Relaxed structures from a DFT study of the bcc W(110) / Ti-terminated C49 TiSi2(010) junction

They can include metastable forms and reference structures, such as a clean host or a free molecule. Learned potentials proposed many of the starting structures, and made any amorphous part.

The stack (Si30Ti20W45), relaxed in r2SCAN under constraints:
95
Lattice="7.8331 0 0 0.0341 8.0938 0 0 0 34" pbc="T T F"
W 3.917 0 6.5
W 6.531 0.899 6.5
W 1.313 1.799 6.5
W 3.928 2.698 6.5
W 6.543 3.597 6.5
W 1.324 4.497 6.5
W 3.939 5.396 6.5
W 6.554 6.295 6.5
W 1.336 7.195 6.5
W 0 0 8.748
W 2.615 0.899 8.748
W 5.23 1.799 8.748
W 0.011 2.698 8.748
W 2.626 3.597 8.748
W 5.241 4.497 8.748
W 0.023 5.396 8.748
W 2.638 6.295 8.748
W 5.252 7.195 8.748
W 6.532 0.898 10.999
W 1.315 1.797 11.001
W 3.927 2.696 11.001
W 6.543 3.597 11
W 1.326 4.499 11.001
W 3.937 5.398 11.001
W 6.554 6.297 10.999
W 1.338 7.196 11.006
W 3.948 8.093 11.006
W 0.023 0.004 13.24
W 5.246 1.795 13.228
W 0.021 2.701 13.233
W 2.627 3.597 13.229
W 5.232 4.494 13.232
W 7.84 5.4 13.227
W 5.229 7.191 13.24
W 2.614 0.897 13.267
W 2.638 6.298 13.266
W 6.556 0.916 15.404
W 3.974 2.678 15.434
W 1.28 4.516 15.433
W 6.527 6.28 15.401
W 1.383 1.817 15.541
W 6.544 3.598 15.514
W 3.871 5.378 15.54
W 1.274 7.225 15.543
W 4.012 8.062 15.541
Si 2.631 3.6 17.42
Si 5.633 1.986 17.547
Si 7.466 5.217 17.534
Ti 3.284 1.175 17.835
Ti 0.215 2.771 17.787
Ti 5.048 4.431 17.786
Ti 1.98 6.026 17.835
Ti 6.566 7.647 17.762
Si 1.018 0.338 18.101
Si 4.246 6.863 18.1
Si 4.18 2.798 19.642
Si 1.082 4.405 19.642
Si 7.233 1.191 19.685
Si 5.864 6.011 19.685
Si 2.649 7.648 19.79
Ti 1.812 1.971 20.441
Ti 6.548 3.601 20.443
Ti 3.451 5.231 20.441
Ti 4.956 0.35 20.452
Ti 0.308 6.853 20.452
Si 1.047 0.365 22.389
Si 3.403 1.181 22.418
Si 5.753 1.983 22.383
Si 0.277 2.795 22.413
Si 2.631 3.601 22.374
Si 4.986 4.407 22.413
Si 7.343 5.219 22.383
Si 1.86 6.022 22.418
Si 4.216 6.837 22.389
Si 6.565 7.648 22.417
Ti 7.321 1.173 24.417
Ti 4.195 2.792 24.417
Ti 1.068 4.411 24.417
Ti 5.775 6.029 24.417
Ti 2.649 7.648 24.417
Si 4.968 0.364 25.024
Si 1.841 1.982 25.024
Si 6.548 3.601 25.024
Si 3.422 5.22 25.024
Si 0.295 6.839 25.024
Si 1.051 0.364 26.591
Si 5.758 1.982 26.591
Si 2.631 3.601 26.591
Si 7.338 5.22 26.591
Si 4.212 6.839 26.591
Ti 3.405 1.173 27.198
Ti 0.278 2.792 27.198
Ti 4.985 4.411 27.198
Ti 1.858 6.029 27.198
Ti 6.565 7.648 27.198

The stack (Si30Ti20W45), relaxed in r2SCAN under constraints:
95
Lattice="7.8331 0 0 0.0341 8.0938 0 0 0 34" pbc="T T F"
W 3.917 0 6.5
W 6.531 0.899 6.5
W 1.313 1.799 6.5
W 3.928 2.698 6.5
W 6.543 3.597 6.5
W 1.324 4.497 6.5
W 3.939 5.396 6.5
W 6.554 6.295 6.5
W 1.336 7.195 6.5
W 0 0 8.748
W 2.615 0.899 8.748
W 5.23 1.799 8.748
W 0.011 2.698 8.748
W 2.626 3.597 8.748
W 5.241 4.497 8.748
W 0.023 5.396 8.748
W 2.638 6.295 8.748
W 5.252 7.195 8.748
W 3.914 0.002 11.001
W 6.531 0.9 10.998
W 1.316 1.8 11.006
W 3.925 2.697 11.006
W 6.543 3.596 10.998
W 1.326 4.494 11.001
W 3.937 5.394 11.001
W 6.554 6.295 10.999
W 1.338 7.197 11.001
W 7.819 0.007 13.225
W 5.207 1.798 13.238
W 0.033 2.699 13.238
W 5.254 4.49 13.225
W 0.033 5.401 13.236
W 2.637 6.295 13.228
W 5.242 7.189 13.236
W 2.614 0.9 13.272
W 2.627 3.597 13.272
W 6.5 0.884 15.403
W 6.574 3.612 15.403
W 1.257 1.836 15.541
W 3.984 2.661 15.541
W 1.39 4.513 15.524
W 3.978 5.375 15.452
W 6.554 6.295 15.487
W 1.296 7.215 15.452
W 3.885 8.078 15.524
Si 2.637 6.295 17.437
Si 5.623 4.675 17.505
Si 7.483 7.915 17.506
Ti 1.943 0.637 17.84
Ti 6.536 2.248 17.787
Ti 3.297 3.859 17.84
Ti 0.22 5.459 17.777
Ti 5.053 7.13 17.778
Si 4.225 1.447 18.18
Si 1.015 3.049 18.18
Si 0.228 1.331 19.715
Si 5.011 3.165 19.715
Si 1.869 4.788 19.734
Si 6.553 6.295 19.692
Si 3.404 7.802 19.734
Ti 2.62 2.248 20.412
Ti 5.712 0.647 20.456
Ti 7.36 3.848 20.456
Ti 4.218 5.489 20.505
Ti 1.056 7.101 20.505
Si 1.828 0.634 22.406
Si 4.182 1.44 22.444
Si 6.536 2.248 22.402
Si 1.057 3.056 22.444
Si 3.411 3.861 22.406
Si 0.284 5.481 22.418
Si 4.989 7.109 22.418
Si 5.767 4.677 22.45
Si 2.637 6.295 22.457
Si 7.339 7.913 22.45
Ti 0.266 1.439 24.44
Ti 4.973 3.057 24.44
Ti 1.846 4.676 24.44
Ti 6.553 6.295 24.44
Ti 3.426 7.914 24.44
Si 5.746 0.629 25.047
Si 2.619 2.248 25.047
Si 7.326 3.867 25.047
Si 4.2 5.485 25.047
Si 1.073 7.104 25.047
Si 1.829 0.629 26.614
Si 6.536 2.248 26.614
Si 3.409 3.867 26.614
Si 0.283 5.485 26.614
Si 4.99 7.104 26.614
Ti 4.183 1.439 27.221
Ti 1.056 3.057 27.221
Ti 5.763 4.676 27.221
Ti 2.636 6.295 27.221
Ti 7.343 7.914 27.221

The stack (Si30Ti20W45, net moment 7.9 μB), relaxed in r2SCAN under constraints:
95
Lattice="7.8331 0 0 0.0341 8.0938 0 0 0 34" pbc="T T F"
W 3.917 0 6.5
W 6.531 0.899 6.5
W 1.313 1.799 6.5
W 3.928 2.698 6.5
W 6.543 3.597 6.5
W 1.324 4.497 6.5
W 3.939 5.396 6.5
W 6.554 6.295 6.5
W 1.336 7.195 6.5
W 0 0 8.748
W 2.615 0.899 8.748
W 5.23 1.799 8.748
W 0.011 2.698 8.748
W 2.626 3.597 8.748
W 5.241 4.497 8.748
W 0.023 5.396 8.748
W 2.638 6.295 8.748
W 5.252 7.195 8.748
W 6.532 0.898 10.998
W 1.315 1.797 11.001
W 3.927 2.695 11
W 6.543 3.597 10.999
W 1.326 4.499 11
W 3.937 5.398 11.001
W 6.554 6.297 10.998
W 1.339 7.196 11.005
W 3.948 8.093 11.005
W 0.023 0.004 13.238
W 5.246 1.795 13.226
W 0.021 2.702 13.232
W 2.627 3.597 13.227
W 5.232 4.493 13.232
W 7.84 5.4 13.225
W 5.229 7.191 13.238
W 2.614 0.896 13.267
W 2.638 6.298 13.266
W 6.559 0.915 15.397
W 3.974 2.678 15.431
W 1.28 4.517 15.43
W 6.526 6.281 15.396
W 1.383 1.816 15.54
W 6.544 3.598 15.51
W 3.871 5.378 15.539
W 1.274 7.224 15.544
W 4.013 8.064 15.543
Si 2.629 3.6 17.416
Si 5.625 1.982 17.528
Si 7.469 5.219 17.521
Ti 3.28 1.175 17.839
Ti 0.211 2.771 17.787
Ti 5.049 4.43 17.787
Ti 1.981 6.025 17.839
Ti 6.564 7.647 17.763
Si 1.015 0.336 18.105
Si 4.245 6.863 18.105
Si 4.181 2.797 19.643
Si 1.08 4.405 19.643
Si 7.23 1.192 19.684
Si 5.865 6.009 19.684
Si 2.648 7.648 19.794
Ti 1.81 1.971 20.443
Ti 6.547 3.6 20.447
Ti 3.452 5.231 20.443
Ti 4.955 0.348 20.454
Ti 0.307 6.853 20.454
Si 1.046 0.366 22.389
Si 3.402 1.18 22.411
Si 5.751 1.983 22.381
Si 0.276 2.795 22.407
Si 2.631 3.601 22.371
Si 4.986 4.407 22.407
Si 7.344 5.218 22.381
Si 1.86 6.022 22.411
Si 4.216 6.836 22.388
Si 6.565 7.648 22.411
Ti 7.321 1.173 24.417
Ti 4.195 2.792 24.417
Ti 1.068 4.411 24.417
Ti 5.775 6.029 24.417
Ti 2.649 7.648 24.417
Si 4.968 0.364 25.024
Si 1.841 1.982 25.024
Si 6.548 3.601 25.024
Si 3.422 5.22 25.024
Si 0.295 6.839 25.024
Si 1.051 0.364 26.591
Si 5.758 1.982 26.591
Si 2.631 3.601 26.591
Si 7.338 5.22 26.591
Si 4.212 6.839 26.591
Ti 3.405 1.173 27.198
Ti 0.278 2.792 27.198
Ti 4.985 4.411 27.198
Ti 1.858 6.029 27.198
Ti 6.565 7.648 27.198

One of the parted halves (W45), relaxed in r2SCAN with the first 18 atoms held:
45
Lattice="7.8331 0 0 0.0341 8.0938 0 0 0 34" pbc="T T F"
W 3.917 0 6.5
W 6.531 0.899 6.5
W 1.313 1.799 6.5
W 3.928 2.698 6.5
W 6.543 3.597 6.5
W 1.324 4.497 6.5
W 3.939 5.396 6.5
W 6.554 6.295 6.5
W 1.336 7.195 6.5
W 0 0 8.748
W 2.615 0.899 8.748
W 5.23 1.799 8.748
W 0.011 2.698 8.748
W 2.626 3.597 8.748
W 5.241 4.497 8.748
W 0.023 5.396 8.748
W 2.638 6.295 8.748
W 5.252 7.195 8.748
W 3.916 0 10.997
W 6.531 0.899 10.997
W 1.313 1.799 10.997
W 3.928 2.698 10.996
W 6.543 3.597 10.997
W 1.324 4.497 10.996
W 3.939 5.396 10.997
W 6.554 6.295 10.997
W 1.336 7.194 10.997
W 0 0 13.247
W 2.615 0.899 13.247
W 5.23 1.799 13.247
W 0.011 2.698 13.247
W 2.626 3.597 13.247
W 5.241 4.496 13.247
W 0.023 5.396 13.247
W 2.637 6.295 13.247
W 5.252 7.194 13.247
W 3.916 0 15.419
W 6.531 0.899 15.418
W 1.313 1.799 15.419
W 3.927 2.698 15.418
W 6.543 3.597 15.419
W 1.324 4.496 15.418
W 3.94 5.396 15.419
W 6.554 6.295 15.418
W 1.336 7.195 15.419

One of the parted halves (Si30Ti20), relaxed in r2SCAN with the first 20 atoms held:
50
Lattice="7.8331 0 0 0.0341 8.0938 0 0 0 34" pbc="T T F"
Ti 7.321 1.173 24.417
Ti 4.195 2.792 24.417
Ti 1.068 4.411 24.417
Ti 5.775 6.029 24.417
Ti 2.649 7.648 24.417
Si 4.968 0.364 25.024
Si 1.841 1.982 25.024
Si 6.548 3.601 25.024
Si 3.422 5.22 25.024
Si 0.295 6.839 25.024
Si 1.051 0.364 26.591
Si 5.758 1.982 26.591
Si 2.631 3.601 26.591
Si 7.338 5.22 26.591
Si 4.212 6.839 26.591
Ti 3.405 1.173 27.198
Ti 0.278 2.792 27.198
Ti 4.985 4.411 27.198
Ti 1.858 6.029 27.198
Ti 6.565 7.648 27.198
Ti 1.051 0.363 17.833
Ti 5.758 1.984 17.833
Ti 2.632 3.602 17.833
Ti 7.338 5.219 17.833
Ti 4.211 6.837 17.833
Si 3.405 1.173 18.007
Si 0.279 2.792 18.001
Si 4.985 4.411 17.994
Si 1.858 6.029 17.997
Si 6.565 7.648 18.009
Si 7.322 1.174 19.74
Si 4.196 2.794 19.738
Si 1.069 4.411 19.738
Si 5.774 6.027 19.739
Si 2.648 7.647 19.739
Ti 4.968 0.364 20.44
Ti 1.842 1.983 20.441
Ti 6.549 3.601 20.441
Ti 3.421 5.22 20.441
Ti 0.295 6.839 20.441
Si 1.051 0.364 22.397
Si 3.405 1.173 22.439
Si 5.758 1.982 22.397
Si 0.278 2.792 22.439
Si 2.632 3.601 22.397
Si 4.985 4.411 22.439
Si 7.338 5.22 22.397
Si 1.858 6.029 22.439
Si 4.212 6.839 22.397
Si 6.565 7.648 22.439

One of the parted halves (Si30Ti20, net moment 1.4 μB), relaxed in r2SCAN with the first 20 atoms held:
50
Lattice="7.8331 0 0 0.0341 8.0938 0 0 0 34" pbc="T T F"
Ti 7.321 1.173 24.417
Ti 4.195 2.792 24.417
Ti 1.068 4.411 24.417
Ti 5.775 6.029 24.417
Ti 2.649 7.648 24.417
Si 4.968 0.364 25.024
Si 1.841 1.982 25.024
Si 6.548 3.601 25.024
Si 3.422 5.22 25.024
Si 0.295 6.839 25.024
Si 1.051 0.364 26.591
Si 5.758 1.982 26.591
Si 2.631 3.601 26.591
Si 7.338 5.22 26.591
Si 4.212 6.839 26.591
Ti 3.405 1.173 27.198
Ti 0.278 2.792 27.198
Ti 4.985 4.411 27.198
Ti 1.858 6.029 27.198
Ti 6.565 7.648 27.198
Ti 1.052 0.363 17.844
Ti 5.758 1.982 17.844
Ti 2.632 3.601 17.844
Ti 7.339 5.22 17.844
Ti 4.213 6.838 17.844
Si 3.405 1.173 18.111
Si 0.279 2.792 18.114
Si 4.985 4.41 18.114
Si 1.859 6.029 18.112
Si 6.566 7.648 18.112
Si 7.321 1.173 19.78
Si 4.195 2.791 19.78
Si 1.069 4.41 19.78
Si 5.776 6.029 19.78
Si 2.649 7.648 19.779
Ti 4.968 0.363 20.449
Ti 1.842 1.982 20.449
Ti 6.548 3.601 20.449
Ti 3.422 5.22 20.449
Ti 0.296 6.839 20.449
Si 1.052 0.364 22.406
Si 3.405 1.173 22.441
Si 5.758 1.982 22.406
Si 0.278 2.792 22.441
Si 2.632 3.601 22.406
Si 4.985 4.41 22.441
Si 7.338 5.22 22.406
Si 1.859 6.029 22.441
Si 4.212 6.839 22.406
Si 6.565 7.648 22.441
